Relaxed structures: R-3m BaNiF6(11-20) on P63mc InN(0001)A

3 cells of BaNiF6(11-20) on 8 of InN(0001)A, with [0001] along [11-20]; the film is strained by +2.4% and −2.3% in the plane and +0.4% along its normal. The learned potential PET-MAD placed the film on the substrate, for up to three pairs of terminations. DFT then relaxed up to 6 Å on each side of the interface, with the rest of the substrate held and the rest of the film rigid, and the same atoms of each slab alone.

The interface (15 Ba, 90 F, 64 In, 64 N and 15 Ni atoms), relaxed in r2SCAN+rVV10:
248
Lattice="7.0808 0 0 0 12.2644 0 0 0 53.76" pbc="T T F"
N 3.545 2.076 6.787
N 1.802 5.083 6.795
N 5.282 5.09 6.791
N 0.004 8.209 6.787
N 1.742 11.222 6.791
N 5.343 11.216 6.795
In 1.969 0.907 7.408
In 5.117 0.903 7.406
In 3.544 4.084 7.371
In 7.08 4.304 7.407
In 1.576 7.035 7.406
In 5.509 7.039 7.408
In 0.004 10.216 7.371
In 3.539 10.436 7.407
N 1.759 1.03 9.564
N 5.324 1.029 9.562
N 0 4.071 9.563
N 3.54 4.085 9.591
N 1.783 7.161 9.562
N 5.299 7.162 9.564
N 0 10.217 9.591
N 3.54 10.203 9.563
In 3.541 2.064 10.244
In 1.789 5.098 10.242
In 5.292 5.098 10.243
In 0.001 8.197 10.244
In 1.752 11.23 10.243
In 5.33 11.23 10.242
In 0 2.042 10.261
In 3.541 8.174 10.261
N 0 2.044 12.41
N 3.54 2.044 12.41
N 1.77 5.11 12.41
N 5.311 5.11 12.41
N 0 8.176 12.41
N 3.54 8.176 12.41
N 1.77 11.242 12.41
N 5.311 11.242 12.41
In 1.77 1.022 13.104
In 5.311 1.022 13.104
In 0 4.088 13.104
In 3.54 4.088 13.104
In 1.77 7.154 13.104
In 5.311 7.154 13.104
In 0 10.22 13.104
In 3.54 10.22 13.104
N 1.77 1.022 15.272
N 5.311 1.022 15.272
N 0 4.088 15.272
N 3.54 4.088 15.272
N 1.77 7.154 15.272
N 5.311 7.154 15.272
N 0 10.22 15.272
N 3.54 10.22 15.272
In 0 2.044 15.966
In 3.54 2.044 15.966
In 1.77 5.11 15.966
In 5.311 5.11 15.966
In 0 8.176 15.966
In 3.54 8.176 15.966
In 1.77 11.242 15.966
In 5.311 11.242 15.966
N 0 2.044 18.133
N 3.54 2.044 18.133
N 1.77 5.11 18.133
N 5.311 5.11 18.133
N 0 8.176 18.133
N 3.54 8.176 18.133
N 1.77 11.242 18.133
N 5.311 11.242 18.133
In 1.77 1.022 18.828
In 5.311 1.022 18.828
In 0 4.088 18.828
In 3.54 4.088 18.828
In 1.77 7.154 18.828
In 5.311 7.154 18.828
In 0 10.22 18.828
In 3.54 10.22 18.828
N 1.77 1.022 20.995
N 5.311 1.022 20.995
N 0 4.088 20.995
N 3.54 4.088 20.995
N 1.77 7.154 20.995
N 5.311 7.154 20.995
N 0 10.22 20.995
N 3.54 10.22 20.995
In 0 2.044 21.689
In 3.54 2.044 21.689
In 1.77 5.11 21.689
In 5.311 5.11 21.689
In 0 8.176 21.689
In 3.54 8.176 21.689
In 1.77 11.242 21.689
In 5.311 11.242 21.689
N 7.07 2.04 23.846
N 1.74 11.247 23.839
N 5.321 11.222 23.827
N 3.515 2.07 23.86
N 1.779 5.129 23.88
N 5.332 5.1 23.858
N 0.013 8.184 23.852
N 3.551 8.183 23.857
In 1.752 1.012 24.538
In 5.29 0.995 24.49
In 5.33 7.155 24.534
In 3.529 10.253 24.527
In 0.017 4.069 24.551
In 3.557 4.115 24.559
In 1.777 7.188 24.579
In 7.072 10.216 24.599
N 5.218 0.972 26.611
N 3.475 10.313 26.645
N 1.735 1.041 26.714
N 0.064 4.014 26.732
N 5.329 7.095 26.683
N 3.583 4.13 26.785
N 1.78 7.208 26.767
N 7.067 10.206 26.757
In 3.526 2.035 27.24
In 3.589 8.28 27.349
In 6.963 1.934 27.415
In 1.781 5.146 27.354
In 5.415 5.067 27.414
In 1.724 11.277 27.442
In 7.002 8.192 27.553
In 5.268 11.207 27.6
N 6.769 0.219 28.821
N 5.075 9.127 28.756
F 5.828 3.166 29.069
F 6.133 6.092 29.26
F 1.144 7.681 29.339
F 3.85 11.803 29.261
F 3.471 2.1 29.362
F 1.497 4.978 29.437
F 1.882 10.243 29.364
F 6.322 0.759 30.129
F 4.536 9.291 30.16
Ni 4.869 2.54 30.534
Ni 0.472 6.495 30.525
F 3.845 4.27 30.632
Ni 3.075 10.907 30.651
F 1.745 0.089 30.934
Ba 1.597 2.731 31.242
F 6.509 7.968 31.223
Ba 6.852 10.602 31.247
Ba 4.309 6.648 31.312
F 6.168 2.871 31.687
F 6.85 5.361 31.684
F 1.812 6.841 31.672
F 4.346 11.388 31.812
F 3.967 1.824 31.884
F 2.294 9.863 31.889
F 1.993 4.043 33.399
F 4.336 8.145 33.406
F 6.702 12.228 33.369
F 1.781 1.332 33.451
F 4.247 5.345 33.454
F 6.561 9.505 33.492
Ba 4.248 0.597 34.611
F 6.71 2.05 34.647
F 4.152 3.229 34.645
F 2.04 6.138 34.635
F 6.51 7.321 34.586
F 1.779 11.422 34.577
Ni 0.705 0.605 34.663
Ni 3.093 4.678 34.671
Ba 1.919 8.783 34.735
Ni 5.439 8.78 34.678
F 4.361 10.225 34.677
Ba 6.637 4.685 34.756
F 1.789 1.289 35.905
F 2.013 3.965 35.902
F 4.149 5.377 35.905
F 4.373 8.053 35.902
F 6.51 9.465 35.905
F 6.734 12.142 35.902
F 4.374 1.919 37.066
F 6.511 3.335 37.063
F 6.735 6.007 37.066
F 1.79 7.423 37.063
F 2.014 10.095 37.066
F 4.151 11.511 37.063
F 6.517 1.222 38.302
Ba 1.903 2.631 38.302
Ni 5.443 2.629 38.302
F 4.369 4.036 38.3
F 1.796 5.31 38.302
Ni 0.722 6.717 38.302
Ba 4.263 6.72 38.302
F 6.73 8.125 38.3
F 4.157 9.398 38.302
Ni 3.082 10.805 38.302
Ba 6.623 10.808 38.302
F 2.009 12.213 38.3
F 4.373 1.921 39.54
F 6.51 3.333 39.542
F 6.734 6.009 39.54
F 1.789 7.421 39.542
F 2.013 10.098 39.54
F 4.149 11.509 39.542
F 1.79 1.291 40.701
F 2.014 3.963 40.703
F 4.151 5.379 40.701
F 4.374 8.051 40.703
F 6.511 9.467 40.701
F 6.735 12.139 40.703
Ni 0.723 0.584 41.934
F 6.738 2.002 41.945
F 4.151 3.255 41.943
Ni 3.083 4.672 41.934
F 2.017 6.09 41.945
F 6.512 7.343 41.943
Ni 5.444 8.76 41.934
F 4.378 10.178 41.945
F 1.791 11.432 41.943
Ba 4.264 0.586 41.977
Ba 6.624 4.674 41.977
Ba 1.903 8.762 41.977
F 1.786 1.277 43.18
F 2.019 3.973 43.177
F 4.147 5.365 43.18
F 4.379 8.062 43.177
F 6.507 9.453 43.18
F 6.74 12.15 43.177
F 4.372 1.948 44.403
F 6.527 3.312 44.409
F 6.733 6.036 44.403
F 1.806 7.4 44.409
F 2.012 10.124 44.403
F 4.166 11.488 44.409
Ba 1.908 2.63 45.526
Ba 4.269 6.718 45.526
Ba 6.629 10.806 45.526
F 6.5 1.185 45.697
Ni 5.448 2.628 45.68
F 4.396 4.072 45.702
F 1.78 5.273 45.697
Ni 0.727 6.716 45.68
F 6.757 8.16 45.702
F 4.14 9.361 45.697
Ni 3.088 10.804 45.68
F 2.036 12.248 45.702
F 4.362 1.952 46.884
F 6.529 3.292 46.898
F 6.722 6.04 46.884
F 1.808 7.38 46.898
F 2.002 10.128 46.884
F 4.168 11.469 46.898

The strained slab of R-3m BaNiF6(11-20) alone (15 Ba, 90 F and 15 Ni atoms), relaxed in r2SCAN+rVV10:
120
Lattice="7.0808 0 0 0 12.2644 0 0 0 30.72" pbc="T T F"
F 4.313 2.11 6.784
F 6.673 6.197 6.784
F 1.953 10.286 6.784
F 6.509 3.407 6.915
F 1.788 7.494 6.914
F 4.149 11.582 6.914
F 6.451 1.19 7.901
F 1.73 5.279 7.9
F 4.09 9.367 7.901
Ni 5.412 2.638 8.049
Ni 0.692 6.726 8.049
Ni 3.052 10.814 8.049
Ba 1.873 2.649 8.18
F 4.379 4.086 8.172
Ba 4.234 6.737 8.18
F 6.739 8.174 8.172
Ba 6.594 10.825 8.18
F 2.018 12.262 8.172
F 4.32 1.853 9.244
F 6.68 5.941 9.244
F 1.96 10.029 9.244
F 6.5 3.184 9.372
F 1.78 7.272 9.372
F 4.14 11.36 9.373
F 1.754 1.364 10.544
F 1.989 4.054 10.502
F 4.114 5.452 10.544
F 4.35 8.142 10.502
F 6.474 9.54 10.543
F 6.71 12.23 10.502
Ba 4.243 0.607 11.706
F 4.124 3.288 11.696
Ba 6.604 4.695 11.706
F 6.484 7.377 11.696
Ba 1.883 8.783 11.706
F 1.764 11.464 11.696
Ni 0.701 0.618 11.762
F 6.717 2.026 11.822
Ni 3.062 4.706 11.762
F 1.996 6.114 11.822
Ni 5.422 8.794 11.762
F 4.356 10.202 11.822
F 1.786 1.29 12.99
F 2.01 3.967 12.988
F 4.146 5.379 12.99
F 4.37 8.055 12.988
F 6.506 9.467 12.99
F 6.731 12.143 12.988
F 6.508 3.337 14.149
F 1.787 7.425 14.149
F 4.148 11.513 14.149
F 4.371 1.92 14.151
F 6.731 6.009 14.151
F 2.011 10.097 14.151
F 6.514 1.223 15.387
Ba 1.9 2.633 15.387
Ni 5.44 2.63 15.388
F 4.366 4.038 15.386
F 1.793 5.311 15.387
Ni 0.719 6.718 15.388
Ba 4.26 6.721 15.387
F 6.727 8.126 15.386
F 4.154 9.399 15.387
Ni 3.079 10.806 15.388
Ba 6.62 10.809 15.387
F 2.006 12.214 15.386
F 4.37 1.923 16.625
F 6.506 3.334 16.628
F 6.731 6.011 16.625
F 1.786 7.423 16.628
F 2.01 10.099 16.625
F 4.146 11.511 16.628
F 1.787 1.292 17.786
F 2.011 3.964 17.789
F 4.148 5.38 17.786
F 4.371 8.053 17.789
F 6.508 9.469 17.786
F 6.731 12.141 17.789
Ni 0.72 0.585 19.02
F 6.735 2.003 19.031
F 4.148 3.257 19.028
Ni 3.08 4.673 19.02
F 2.014 6.092 19.031
F 6.508 7.345 19.028
Ni 5.441 8.761 19.02
F 4.375 10.18 19.031
F 1.788 11.433 19.028
Ba 4.261 0.587 19.063
Ba 6.621 4.675 19.063
Ba 1.9 8.764 19.063
F 1.783 1.278 20.266
F 2.016 3.975 20.263
F 4.144 5.366 20.266
F 4.376 8.063 20.263
F 6.504 9.454 20.266
F 6.737 12.151 20.263
F 4.369 1.949 21.489
F 6.524 3.313 21.494
F 6.73 6.037 21.489
F 1.803 7.401 21.494
F 2.009 10.125 21.489
F 4.163 11.489 21.494
Ba 1.905 2.631 22.611
Ba 4.266 6.719 22.611
Ba 6.626 10.807 22.611
F 6.497 1.186 22.782
Ni 5.445 2.629 22.765
F 4.393 4.073 22.787
F 1.777 5.274 22.782
Ni 0.724 6.717 22.765
F 6.754 8.161 22.787
F 4.137 9.362 22.782
Ni 3.085 10.806 22.765
F 2.033 12.249 22.787
F 4.359 1.953 23.97
F 6.526 3.294 23.983
F 6.719 6.041 23.97
F 1.805 7.382 23.983
F 1.998 10.13 23.97
F 4.165 11.47 23.983

The interface (15 Ba, 90 F, 64 In, 64 N and 15 Ni atoms), relaxed in r2SCAN+rVV10:
248
Lattice="7.0808 0 0 0 12.2644 0 0 0 56" pbc="T T F"
In 5.3 1.017 6.948
In 1.76 7.149 6.948
N 5.31 1.019 9.139
N 1.769 7.151 9.139
N 7.08 4.084 9.348
N 3.539 10.216 9.348
N 1.77 1.018 9.354
N 3.542 4.084 9.354
N 5.31 7.15 9.354
N 0.002 10.217 9.354
In 0.01 2.048 9.816
In 3.529 2.047 9.82
In 1.77 5.094 9.818
In 5.311 5.106 9.761
In 3.55 8.18 9.816
In 7.07 8.179 9.82
In 1.771 11.238 9.761
In 5.311 11.226 9.818
N 3.55 2.038 12.019
N 7.071 2.038 12.017
N 1.77 5.12 12.018
N 5.31 5.11 12.003
N 0.009 8.171 12.019
N 3.531 8.17 12.017
N 1.77 11.242 12.003
N 5.311 11.252 12.018
In 1.77 1.017 12.636
In 3.545 4.089 12.636
In 7.077 4.089 12.637
In 5.311 7.149 12.636
In 0.004 10.221 12.636
In 3.537 10.221 12.637
In 5.311 1.021 12.668
In 1.771 7.153 12.668
N 1.77 1.022 14.825
N 5.311 1.022 14.825
N 0 4.088 14.825
N 3.54 4.088 14.825
N 1.77 7.154 14.825
N 5.311 7.154 14.825
N 0 10.22 14.825
N 3.54 10.22 14.825
In 0 2.044 15.519
In 3.54 2.044 15.519
In 1.77 5.11 15.519
In 5.311 5.11 15.519
In 0 8.176 15.519
In 3.54 8.176 15.519
In 1.77 11.242 15.519
In 5.311 11.242 15.519
N 0 2.044 17.687
N 3.54 2.044 17.687
N 1.77 5.11 17.687
N 5.311 5.11 17.687
N 0 8.176 17.687
N 3.54 8.176 17.687
N 1.77 11.242 17.687
N 5.311 11.242 17.687
In 1.77 1.022 18.381
In 5.311 1.022 18.381
In 0 4.088 18.381
In 3.54 4.088 18.381
In 1.77 7.154 18.381
In 5.311 7.154 18.381
In 0 10.22 18.381
In 3.54 10.22 18.381
N 1.77 1.022 20.548
N 5.311 1.022 20.548
N 0 4.088 20.548
N 3.54 4.088 20.548
N 1.77 7.154 20.548
N 5.311 7.154 20.548
N 0 10.22 20.548
N 3.54 10.22 20.548
In 0 2.044 21.242
In 3.54 2.044 21.242
In 1.77 5.11 21.242
In 5.311 5.11 21.242
In 0 8.176 21.242
In 3.54 8.176 21.242
In 1.77 11.242 21.242
In 5.311 11.242 21.242
N 0 2.044 23.41
N 3.54 2.044 23.41
N 1.77 5.11 23.41
N 5.311 5.11 23.41
N 0 8.176 23.41
N 3.54 8.176 23.41
N 1.77 11.242 23.41
N 5.311 11.242 23.41
In 1.77 1.022 24.104
In 5.311 1.022 24.104
In 0 4.088 24.104
In 3.54 4.088 24.104
In 1.77 7.154 24.104
In 5.311 7.154 24.104
In 0 10.22 24.104
In 3.54 10.22 24.104
N 5.29 7.139 26.242
N 7.044 10.228 26.245
N 1.758 1.01 26.267
N 5.329 1.026 26.263
N 0.032 4.095 26.289
N 3.566 4.104 26.263
N 1.736 7.141 26.27
N 3.511 10.214 26.261
In 3.549 2.042 26.932
In 7.079 2.047 27.028
In 1.81 5.116 27.038
In 5.337 5.12 26.978
In 3.519 8.155 26.953
In 7.05 8.181 26.958
In 1.73 11.222 26.96
In 5.281 11.25 26.989
N 3.444 2.098 29.038
N 6.713 8.364 29.019
N 3.56 8.145 29.063
N 5.18 11.13 29.098
N 1.669 11.186 29.139
N 0.186 2.149 29.163
N 1.92 4.992 29.189
N 5.385 5.146 29.17
In 1.835 0.942 29.725
In 3.695 4.041 29.841
In 0.079 4.166 29.799
In 3.431 10.114 29.805
In 5.217 7.174 29.954
In 6.938 10.274 29.957
F 5.102 9.258 31.198
F 1.18 9.046 31.291
F 4.375 3.118 31.678
F 3.993 6.127 31.65
F 2.042 1.479 31.753
F 6.374 6.918 31.793
F 2.875 10.919 31.762
F 0.029 4.309 31.877
F 0.058 11.28 31.941
Ni 1.556 10.037 32.758
F 4.532 0.847 32.874
Ni 3.4 2.256 33.021
F 2.293 3.651 33.047
Ni 5.175 6.359 33.053
F 2.931 8.707 33.107
Ba 1.655 6.372 33.241
Ba 6.961 2.132 33.314
Ba 4.909 10.428 33.502
F 0.268 9.197 33.713
F 1.99 11.041 34.147
F 4.605 2.996 34.244
F 4.002 5.765 34.227
F 2.391 1.478 34.298
F 6.358 6.675 34.352
F 6.628 0.738 35.465
F 6.801 3.539 35.503
F 1.837 4.902 35.52
F 4.35 8.923 35.542
F 2.094 7.575 35.551
F 4.384 11.755 35.573
F 6.564 10.884 36.644
F 1.872 2.752 36.707
Ba 4.334 4.203 36.696
F 2.151 9.691 36.749
Ba 2.013 0.086 36.785
Ni 5.543 0.103 36.781
F 4.512 1.551 36.821
Ni 0.813 4.183 36.778
F 6.823 5.599 36.821
F 4.266 6.83 36.795
Ba 6.758 8.213 36.84
Ni 3.207 8.254 36.775
F 6.629 0.778 38.01
F 6.853 3.454 38.008
F 1.909 4.866 38.01
F 2.133 7.542 38.008
F 4.269 8.954 38.01
F 4.493 11.63 38.008
F 2.134 1.408 39.172
F 4.27 2.824 39.169
F 4.494 5.496 39.172
F 6.63 6.912 39.169
F 6.854 9.584 39.172
F 1.91 11 39.169
F 4.276 0.71 40.407
Ni 3.202 2.117 40.408
Ba 6.743 2.12 40.407
F 2.129 3.525 40.406
F 6.636 4.799 40.407
Ba 2.022 6.208 40.407
Ni 5.562 6.205 40.408
F 4.489 7.613 40.406
F 1.916 8.887 40.407
Ni 0.842 10.293 40.408
Ba 4.383 10.296 40.407
F 6.849 11.701 40.406
F 2.133 1.41 41.645
F 4.269 2.822 41.648
F 4.493 5.498 41.645
F 6.629 6.91 41.648
F 6.853 9.586 41.645
F 1.909 10.998 41.648
F 6.63 0.78 42.806
F 6.854 3.452 42.809
F 1.91 4.868 42.806
F 2.134 7.54 42.809
F 4.27 8.956 42.806
F 4.494 11.628 42.809
Ni 5.563 0.072 44.04
F 1.911 2.744 44.048
Ni 0.843 4.16 44.04
F 4.271 6.832 44.048
Ni 3.203 8.248 44.04
F 6.631 10.92 44.048
Ba 2.023 0.074 44.083
F 4.497 1.491 44.051
Ba 4.383 4.163 44.083
F 6.857 5.579 44.051
Ba 6.744 8.251 44.083
F 2.137 9.667 44.051
F 6.626 0.765 45.286
F 6.859 3.462 45.283
F 1.906 4.854 45.286
F 2.139 7.55 45.283
F 4.266 8.942 45.286
F 4.499 11.638 45.283
F 2.132 1.436 46.509
F 4.286 2.8 46.514
F 4.492 5.524 46.509
F 6.646 6.888 46.514
F 6.852 9.613 46.509
F 1.926 10.977 46.514
Ba 6.748 2.118 47.631
Ba 2.028 6.206 47.631
Ba 4.388 10.294 47.631
F 4.26 0.673 47.802
Ni 3.207 2.116 47.786
F 2.156 3.561 47.807
F 6.62 4.761 47.802
Ni 5.567 6.205 47.786
F 4.516 7.649 47.807
F 1.899 8.85 47.802
Ni 0.847 10.293 47.786
F 6.876 11.737 47.807
F 2.121 1.44 48.99
F 4.288 2.781 49.003
F 4.481 5.529 48.99
F 6.648 6.869 49.003
F 6.842 9.617 48.99
F 1.928 10.957 49.003
